Relaxed structures: Pm-3m YZn(110) on Fm-3m BaO(100)

5 cells of YZn(110) on 6 of BaO(100), with [1-1-2] along [01-3]; the film is strained by +4.2% and −1.8% in the plane and −0.4% along its normal. The learned potential PET-MAD placed the film on the substrate, for up to three pairs of terminations. DFT then relaxed up to 6 Å on each side of the interface, with the rest of the substrate held and the rest of the film rigid, and the same atoms of each slab alone.

The interface (42 Ba, 42 O, 25 Y and 25 Zn atoms), relaxed in r2SCAN+rVV10:
134
Lattice="3.9007 7.8013 0 -7.8013 7.8013 0 0 0 43.2" pbc="T T F"
Ba 0 3.9 6.768
Ba -3.901 7.8 6.768
Ba 0 7.8 6.768
Ba 3.9 7.8 6.768
Ba -3.901 11.701 6.768
Ba -0.001 11.701 6.768
O -1.955 5.843 6.906
O 1.946 5.843 6.906
O -5.856 9.743 6.906
O -1.955 9.743 6.906
O 1.945 9.743 6.906
O -1.955 13.644 6.906
O -0.007 3.905 9.44
O -3.908 7.806 9.44
O -0.007 7.806 9.44
O 3.893 7.806 9.44
O -3.908 11.706 9.44
O -0.007 11.706 9.44
Ba -1.947 1.954 9.498
Ba -5.848 5.855 9.498
Ba -1.947 5.855 9.498
Ba 1.953 5.855 9.498
Ba -5.848 9.755 9.498
Ba -1.947 9.755 9.498
Ba 0 0 12.278
O -1.95 1.95 12.278
Ba -3.901 3.901 12.278
Ba 0 3.901 12.278
O -5.851 5.851 12.278
O -1.95 5.851 12.278
O 1.95 5.851 12.278
Ba -3.901 7.801 12.278
Ba 0 7.801 12.278
O -5.851 9.752 12.278
O -1.95 9.752 12.278
Ba -3.901 11.702 12.278
O 0 0 15.036
Ba -1.95 1.95 15.036
O -3.901 3.901 15.036
O 0 3.901 15.036
Ba -5.851 5.851 15.036
Ba -1.95 5.851 15.036
Ba 1.95 5.851 15.036
O -3.901 7.801 15.036
O 0 7.801 15.036
Ba -5.851 9.752 15.036
Ba -1.95 9.752 15.036
O -3.901 11.702 15.036
Ba 0 0 17.794
O -1.95 1.95 17.794
Ba -3.901 3.901 17.794
Ba 0 3.901 17.794
O -5.851 5.851 17.794
O -1.95 5.851 17.794
O 1.95 5.851 17.794
Ba -3.901 7.801 17.794
Ba 0 7.801 17.794
O -5.851 9.752 17.794
O -1.95 9.752 17.794
Ba -3.901 11.702 17.794
Ba -1.926 5.782 20.474
Ba -5.864 5.874 20.499
O -3.884 7.795 20.482
Ba -5.892 9.82 20.459
Ba -1.935 9.757 20.479
O 0.003 3.891 20.601
Ba 1.974 5.841 20.637
O 3.814 7.794 20.619
O 0.048 7.852 20.62
Ba 1.898 9.784 20.635
O -0.129 11.685 20.626
O -3.801 11.76 20.6
O -1.947 5.697 22.941
O -5.789 9.807 22.926
Ba -3.849 7.844 23.094
Ba 0.099 0.251 23.364
Ba -0.118 7.569 23.396
Ba -0.025 3.883 23.511
Ba -3.929 11.473 23.451
Ba -3.915 4.167 23.562
O 2.234 5.813 23.731
O 1.566 9.837 23.829
O -5.728 6.391 23.98
O -2.023 9.425 24.053
Y 2.537 5.818 25.889
Y 1.291 9.704 25.986
Y -5.504 6.707 26.109
Y -2.282 9.057 26.168
Zn -2.506 5.88 26.523
Zn -0.093 0.783 26.649
Zn -0.049 7.034 26.701
Zn -5.122 10.494 26.667
Zn -2.748 11.938 26.716
Y -0.073 3.868 26.984
Y -4.185 4.338 28.656
Zn -3.759 7.469 28.74
Zn -0.592 9.054 28.83
Zn -3.129 13.692 28.792
Zn 1.937 4.445 28.913
Zn -1.577 2.652 29.034
Y 2.038 7.528 28.975
Y -6.465 9.096 29.057
Y -1.134 6.005 29.19
Y -3.401 10.633 29.16
Zn -0.332 0.577 31.495
Y 0.058 3.698 31.495
Zn -2.672 5.258 31.495
Y -5.402 6.818 31.495
Zn 0.449 6.818 31.495
Y -2.282 8.378 31.495
Zn -5.012 9.939 31.495
Y 0.839 9.939 31.495
Zn -1.892 11.499 31.495
Y -4.622 13.059 31.495
Zn -1.5 2.918 34.006
Y -4.228 4.478 33.981
Zn 1.621 4.479 34.006
Y -1.108 6.038 33.981
Zn -3.84 7.599 34.006
Y 2.013 7.598 33.981
Y -6.569 9.159 33.981
Zn -0.72 9.159 34.006
Y -3.448 10.719 33.981
Zn -3.06 13.84 34.006
Y 0.058 3.69 36.431
Y -5.403 6.81 36.431
Y -2.283 8.37 36.431
Y 0.838 9.931 36.431
Y -4.623 13.051 36.431
Zn -0.329 0.57 36.462
Zn -2.669 5.25 36.462
Zn 0.451 6.811 36.462
Zn -5.01 9.931 36.462
Zn -1.889 11.492 36.462

The strained slab of Pm-3m YZn(110) alone (25 Y and 25 Zn atoms), relaxed in r2SCAN+rVV10:
50
Lattice="3.9007 7.8013 0 -7.8013 7.8013 0 0 0 23.04" pbc="T T F"
Zn -0.366 0.612 6.583
Y 0.025 3.733 6.618
Zn -2.706 5.293 6.583
Y -5.436 6.854 6.618
Zn 0.415 6.854 6.583
Y -2.316 8.414 6.618
Zn -5.046 9.974 6.583
Y 0.805 9.975 6.618
Zn -1.926 11.534 6.583
Y -4.656 13.095 6.618
Zn -1.537 2.955 9.009
Y -4.268 4.515 9.031
Zn 1.584 4.516 9.009
Y -1.147 6.075 9.031
Zn -3.877 7.636 9.009
Y 1.973 7.635 9.031
Y -6.608 9.196 9.031
Zn -0.757 9.197 9.009
Y -3.487 10.756 9.031
Zn -3.097 13.877 9.009
Zn -0.367 0.615 11.519
Y 0.023 3.736 11.519
Zn -2.707 5.296 11.519
Y -5.438 6.856 11.519
Zn 0.413 6.856 11.519
Y -2.317 8.416 11.519
Zn -5.048 9.977 11.519
Y 0.803 9.977 11.519
Zn -1.927 11.537 11.519
Y -4.658 13.097 11.519
Zn -1.535 2.956 14.03
Y -4.264 4.516 14.006
Zn 1.585 4.517 14.03
Y -1.143 6.076 14.006
Zn -3.876 7.637 14.03
Y 1.978 7.636 14.006
Y -6.604 9.197 14.006
Zn -0.755 9.197 14.03
Y -3.484 10.757 14.006
Zn -3.095 13.878 14.03
Zn -0.364 0.608 16.486
Y 0.022 3.728 16.455
Zn -2.705 5.288 16.486
Y -5.439 6.848 16.455
Zn 0.416 6.849 16.486
Y -2.318 8.408 16.455
Zn -5.045 9.969 16.486
Y 0.802 9.969 16.455
Zn -1.925 11.53 16.486
Y -4.658 13.089 16.455
